Relaxed structures from a DFT study of the etch step (*Si)(*SiH)2SiH + HF(g) + H2O(g) → (*Si)(*SiH)2SiF + H2(g) + H2O(g) (HF replacing H, with H2O as the proton's relay) on Si(110), with one H on each top Si atom

They can include metastable forms, forms that only their symmetry keeps from distorting, and reference structures, such as a clean host or a free molecule. Many lattices were held, and may come from another functional. Learned potentials proposed many of the starting structures, and made any amorphous part.

A slab (1 F, 27 H, 1 O and 60 Si atoms), relaxed in r2SCAN+rVV10 with the first 24 atoms held:
89
Lattice="11.531 0 0 0 10.8715 0 0 0 25" pbc="T T F"
H 0 0.874 6
H 3.844 0.874 6
H 7.687 0.874 6
H 1.922 3.203 6
H 5.766 3.203 6
H 9.609 3.203 6
H 0 6.309 6
H 3.844 6.309 6
H 7.687 6.309 6
H 1.922 8.639 6
H 5.766 8.639 6
H 9.609 8.639 6
Si 0 0 7.214
Si 3.844 0 7.214
Si 7.687 0 7.214
Si 1.922 4.077 7.214
Si 5.766 4.077 7.214
Si 9.609 4.077 7.214
Si 0 5.436 7.214
Si 3.844 5.436 7.214
Si 7.687 5.436 7.214
Si 1.922 9.513 7.214
Si 5.766 9.513 7.214
Si 9.609 9.513 7.214
Si 0 1.359 9.127
Si 3.843 1.359 9.127
Si 7.687 1.359 9.127
Si 1.921 2.717 9.128
Si 5.765 2.716 9.123
Si 9.61 2.716 9.126
Si 0 6.796 9.127
Si 3.843 6.796 9.126
Si 7.688 6.797 9.126
Si 1.922 8.153 9.127
Si 5.765 8.154 9.127
Si 9.609 8.154 9.128
Si 3.844 0 11.045
Si 7.686 -0.001 11.045
Si 1.922 4.078 11.045
Si 5.764 4.079 11.034
Si 9.609 4.079 11.041
Si 0.001 5.437 11.046
Si 3.843 5.438 11.044
Si 7.686 5.436 11.042
Si 1.923 9.512 11.045
Si 5.765 9.511 11.047
Si 9.608 9.512 11.047
Si 0.001 10.869 11.044
Si 0.003 1.358 12.959
Si 3.846 1.363 12.961
Si 7.679 1.366 12.959
Si 1.923 2.72 12.964
Si 5.761 2.731 12.954
Si 9.61 2.71 12.953
Si 0.002 6.8 12.963
Si 3.845 6.788 12.968
Si 7.685 6.788 12.966
Si 1.927 8.154 12.964
Si 5.765 8.15 12.966
Si 9.606 8.151 12.966
Si 9.614 4.094 14.847
Si 1.925 4.085 14.875
Si 5.755 4.088 14.872
Si 0.007 5.43 14.869
Si 3.84 5.435 14.89
Si 7.683 5.423 14.882
Si 1.923 9.522 14.872
Si 5.762 9.517 14.877
Si 9.608 9.524 14.873
Si 0.001 10.863 14.868
Si 3.844 10.866 14.871
Si 7.682 10.862 14.863
H 5.733 3.145 16.03
H -0.001 0.866 16.081
H 3.845 0.865 16.086
H 7.686 0.866 16.082
H 1.914 3.21 16.086
H 9.64 3.211 16.062
H 3.832 6.316 16.092
H 7.712 6.3 16.088
H 11.516 6.291 16.09
H 5.768 8.648 16.091
H 1.922 8.652 16.086
H 9.603 8.658 16.09
H 7.279 2.648 17.573
H 8.456 3.601 17.743
F 5.828 5.246 17.93
O 7.599 3.373 18.125
H 6.496 4.578 18.052

A slab (1 F, 27 H, 1 O and 60 Si atoms), relaxed in r2SCAN+rVV10 with the first 24 atoms held:
89
Lattice="11.531 0 0 0 10.8715 0 0 0 25" pbc="T T F"
H 0 0.874 6
H 3.844 0.874 6
H 7.687 0.874 6
H 1.922 3.203 6
H 5.766 3.203 6
H 9.609 3.203 6
H 0 6.309 6
H 3.844 6.309 6
H 7.687 6.309 6
H 1.922 8.639 6
H 5.766 8.639 6
H 9.609 8.639 6
Si 0 0 7.214
Si 3.844 0 7.214
Si 7.687 0 7.214
Si 1.922 4.077 7.214
Si 5.766 4.077 7.214
Si 9.609 4.077 7.214
Si 0 5.436 7.214
Si 3.844 5.436 7.214
Si 7.687 5.436 7.214
Si 1.922 9.513 7.214
Si 5.766 9.513 7.214
Si 9.609 9.513 7.214
Si 3.842 1.358 9.127
Si 7.688 1.359 9.127
Si 11.53 1.359 9.127
Si 1.921 2.717 9.128
Si 5.765 2.715 9.123
Si 9.609 2.717 9.126
Si 0 6.796 9.127
Si 3.843 6.798 9.125
Si 7.687 6.797 9.125
Si 1.921 8.154 9.127
Si 5.766 8.154 9.127
Si 9.61 8.154 9.128
Si 7.689 -0.001 11.044
Si 11.529 -0.001 11.046
Si 1.92 4.078 11.044
Si 5.766 4.085 11.032
Si 9.609 4.078 11.041
Si 3.842 5.436 11.04
Si 7.689 5.438 11.042
Si 11.53 5.437 11.046
Si 1.92 9.513 11.044
Si 5.767 9.513 11.046
Si 9.608 9.509 11.048
Si 3.844 10.87 11.045
Si 5.767 2.713 12.94
Si 3.84 1.359 12.962
Si 7.693 1.362 12.961
Si 11.528 1.361 12.962
Si 1.92 2.718 12.962
Si 9.61 2.727 12.962
Si 3.846 6.801 12.953
Si 7.685 6.784 12.968
Si 11.528 6.793 12.967
Si 1.918 8.152 12.961
Si 5.771 8.155 12.966
Si 9.606 8.151 12.969
Si 5.758 4.105 14.827
Si 7.688 0.001 14.875
Si 1.917 4.083 14.873
Si 9.613 4.073 14.887
Si 3.832 5.435 14.866
Si 7.697 5.425 14.895
Si 11.527 5.425 14.878
Si 1.921 9.521 14.866
Si 5.767 9.528 14.872
Si 9.606 9.525 14.875
Si 0 10.863 14.87
Si 3.842 10.864 14.871
H 0.01 0.866 16.082
H 3.836 0.864 16.084
H 7.689 0.878 16.083
F 5.72 3.122 16.139
H 1.926 3.213 16.088
H 9.634 3.175 16.075
H 0.003 6.298 16.09
H 3.854 6.302 16.083
H 7.674 6.327 16.083
H 1.924 8.646 16.078
H 5.767 8.657 16.086
H 9.607 8.655 16.089
H 7.003 3.431 17.569
O 7.769 3.827 18.005
H 9.362 1.734 18.317
H 9.831 1.161 18.41
H 7.412 4.251 18.79

A slab (1 F, 27 H, 1 O and 60 Si atoms), relaxed in r2SCAN+rVV10 with the first 24 atoms held:
89
Lattice="11.531 0 0 0 10.8715 0 0 0 25" pbc="T T F"
H 0 0.874 6
H 3.844 0.874 6
H 7.687 0.874 6
H 1.922 3.203 6
H 5.766 3.203 6
H 9.609 3.203 6
H 0 6.309 6
H 3.844 6.309 6
H 7.687 6.309 6
H 1.922 8.639 6
H 5.766 8.639 6
H 9.609 8.639 6
Si 0 0 7.214
Si 3.844 0 7.214
Si 7.687 0 7.214
Si 1.922 4.077 7.214
Si 5.766 4.077 7.214
Si 9.609 4.077 7.214
Si 0 5.436 7.214
Si 3.844 5.436 7.214
Si 7.687 5.436 7.214
Si 1.922 9.513 7.214
Si 5.766 9.513 7.214
Si 9.609 9.513 7.214
Si 0 1.358 9.127
Si 3.843 1.359 9.127
Si 7.686 1.359 9.127
Si 1.921 2.717 9.127
Si 5.764 2.716 9.122
Si 9.609 2.716 9.126
Si 0 6.796 9.127
Si 3.843 6.796 9.126
Si 7.687 6.797 9.125
Si 1.922 8.153 9.127
Si 5.765 8.153 9.126
Si 9.609 8.154 9.128
Si 3.843 0 11.045
Si 1.922 4.077 11.044
Si 5.764 4.079 11.034
Si 9.608 4.078 11.04
Si 0 5.436 11.045
Si 3.843 5.437 11.044
Si 7.686 5.435 11.04
Si 1.923 9.511 11.045
Si 5.763 9.51 11.046
Si 9.607 9.512 11.047
Si 0 10.868 11.044
Si 7.684 10.869 11.044
Si 0.003 1.359 12.959
Si 3.846 1.363 12.96
Si 7.677 1.364 12.958
Si 1.922 2.72 12.964
Si 5.761 2.732 12.954
Si 9.607 2.709 12.951
Si 0.001 6.798 12.962
Si 3.844 6.785 12.97
Si 7.684 6.788 12.963
Si 5.764 8.149 12.963
Si 1.926 8.152 12.964
Si 9.606 8.15 12.965
Si 9.61 4.098 14.84
Si 1.923 4.083 14.876
Si 5.756 4.082 14.876
Si 0.006 5.429 14.87
Si 3.841 5.429 14.891
Si 7.678 5.426 14.88
Si 1.924 9.522 14.872
Si 5.763 9.515 14.875
Si 9.611 9.523 14.871
Si 0.002 10.864 14.868
Si 3.846 10.864 14.869
Si 7.684 10.859 14.861
H 5.748 3.142 16.033
H 3.848 0.863 16.084
H 7.69 0.862 16.08
H 11.53 0.866 16.081
H 1.908 3.208 16.086
H 9.635 3.209 16.054
H 3.836 6.309 16.095
H 7.714 6.306 16.083
H 11.514 6.291 16.09
H 5.768 8.644 16.088
H 1.922 8.653 16.087
H 9.606 8.658 16.089
H 8.383 3.352 17.45
F 5.919 5.147 17.902
H 7.289 2.448 18.019
H 6.592 4.483 18.024
O 7.709 3.307 18.143

A slab (1 F, 27 H, 1 O and 60 Si atoms), relaxed in r2SCAN+rVV10 with the first 24 atoms held:
89
Lattice="11.531 0 0 0 10.8715 0 0 0 25" pbc="T T F"
H 0 0.874 6
H 3.844 0.874 6
H 7.687 0.874 6
H 1.922 3.203 6
H 5.766 3.203 6
H 9.609 3.203 6
H 0 6.309 6
H 3.844 6.309 6
H 7.687 6.309 6
H 1.922 8.639 6
H 5.766 8.639 6
H 9.609 8.639 6
Si 0 0 7.214
Si 3.844 0 7.214
Si 7.687 0 7.214
Si 1.922 4.077 7.214
Si 5.766 4.077 7.214
Si 9.609 4.077 7.214
Si 0 5.436 7.214
Si 3.844 5.436 7.214
Si 7.687 5.436 7.214
Si 1.922 9.513 7.214
Si 5.766 9.513 7.214
Si 9.609 9.513 7.214
Si -0.001 1.36 9.127
Si 3.844 1.36 9.123
Si 7.687 1.359 9.126
Si 1.922 2.718 9.127
Si 5.766 2.717 9.125
Si 9.608 2.718 9.127
Si -0.001 6.795 9.126
Si 3.844 6.796 9.127
Si 7.687 6.796 9.126
Si 1.921 8.152 9.126
Si 5.766 8.154 9.129
Si 9.609 8.153 9.127
Si 1.922 4.081 11.042
Si 5.766 4.078 11.041
Si 9.606 4.078 11.045
Si 3.846 5.438 11.047
Si 7.685 5.44 11.046
Si 11.528 5.434 11.042
Si 1.921 9.511 11.043
Si 5.765 9.512 11.049
Si 9.608 9.512 11.043
Si -0.001 10.87 11.043
Si 3.843 10.868 11.035
Si 7.687 10.87 11.043
Si 3.843 1.355 12.949
Si 7.689 1.352 12.963
Si 11.527 1.357 12.961
Si 1.921 2.709 12.951
Si 5.767 2.71 12.952
Si 9.606 2.716 12.961
Si 3.85 6.803 12.964
Si 7.682 6.804 12.963
Si 11.528 6.794 12.958
Si 1.919 8.148 12.96
Si 5.766 8.176 12.986
Si 9.609 8.156 12.964
Si 1.921 4.091 14.849
Si 7.692 0.007 14.889
Si 5.775 4.08 14.857
Si 9.608 4.082 14.87
Si 3.852 5.422 14.866
Si 7.69 5.43 14.867
Si 11.526 5.428 14.868
Si 1.918 9.517 14.862
Si 5.764 9.548 14.906
Si 9.604 9.523 14.872
Si 3.829 10.867 14.858
Si 11.529 10.859 14.868
H 3.763 0.898 16.04
H 0.006 0.862 16.08
H 7.727 0.898 16.083
H 1.913 3.215 16.07
H 5.784 3.202 16.069
H 9.609 3.215 16.086
H 0.008 6.295 16.085
H 3.846 6.277 16.093
H 7.681 6.294 16.087
H 9.613 8.646 16.082
H 1.926 8.652 16.08
H 5.752 8.664 16.109
H 3.353 2.718 17.408
F 5.655 0.719 17.852
H 5.007 1.406 17.98
O 3.938 2.627 18.172
H 4.402 3.469 18.231

A slab (1 F, 27 H, 1 O and 60 Si atoms), relaxed in r2SCAN+rVV10 with the first 24 atoms held:
89
Lattice="11.531 0 0 0 10.8715 0 0 0 25" pbc="T T F"
H 0 0.874 6
H 3.844 0.874 6
H 7.687 0.874 6
H 1.922 3.203 6
H 5.766 3.203 6
H 9.609 3.203 6
H 0 6.309 6
H 3.844 6.309 6
H 7.687 6.309 6
H 1.922 8.639 6
H 5.766 8.639 6
H 9.609 8.639 6
Si 0 0 7.214
Si 3.844 0 7.214
Si 7.687 0 7.214
Si 1.922 4.077 7.214
Si 5.766 4.077 7.214
Si 9.609 4.077 7.214
Si 0 5.436 7.214
Si 3.844 5.436 7.214
Si 7.687 5.436 7.214
Si 1.922 9.513 7.214
Si 5.766 9.513 7.214
Si 9.609 9.513 7.214
Si 0 1.359 9.127
Si 3.843 1.359 9.126
Si 7.687 1.359 9.127
Si 1.921 2.718 9.128
Si 5.765 2.716 9.122
Si 9.609 2.716 9.127
Si 0 6.796 9.127
Si 3.843 6.796 9.126
Si 7.688 6.797 9.125
Si 1.922 8.154 9.127
Si 5.765 8.154 9.127
Si 9.61 8.154 9.128
Si 3.844 0.001 11.045
Si 1.923 4.078 11.045
Si 5.764 4.08 11.033
Si 9.609 4.079 11.042
Si 0.001 5.436 11.045
Si 3.844 5.438 11.044
Si 7.687 5.436 11.041
Si 1.923 9.512 11.045
Si 5.764 9.511 11.047
Si 9.608 9.512 11.046
Si 0 10.87 11.044
Si 7.686 10.87 11.044
Si 0.004 1.36 12.96
Si 3.846 1.364 12.96
Si 7.679 1.365 12.958
Si 1.923 2.721 12.965
Si 5.762 2.732 12.952
Si 9.609 2.711 12.955
Si 0.002 6.8 12.961
Si 3.844 6.787 12.97
Si 7.685 6.789 12.963
Si 1.927 8.153 12.964
Si 5.764 8.15 12.965
Si 9.606 8.151 12.964
Si 9.612 4.101 14.845
Si 1.925 4.086 14.876
Si 5.756 4.081 14.873
Si 0.008 5.433 14.869
Si 3.843 5.431 14.892
Si 7.677 5.426 14.879
Si 1.924 9.523 14.872
Si 5.763 9.518 14.876
Si 9.611 9.523 14.87
Si 0.002 10.864 14.868
Si 3.845 10.866 14.87
Si 7.685 10.86 14.861
H 5.746 3.137 16.027
H 3.845 0.865 16.085
H 7.689 0.864 16.08
H 11.529 0.865 16.082
H 1.909 3.211 16.087
H 9.636 3.218 16.062
H 3.838 6.311 16.094
H 7.709 6.304 16.085
H 11.521 6.3 16.086
H 1.923 8.653 16.087
H 5.769 8.651 16.092
H 9.608 8.658 16.088
H 8.381 3.423 17.511
H 7.262 2.479 17.945
F 5.858 5.149 17.878
H 6.54 4.496 18.019
O 7.664 3.33 18.155
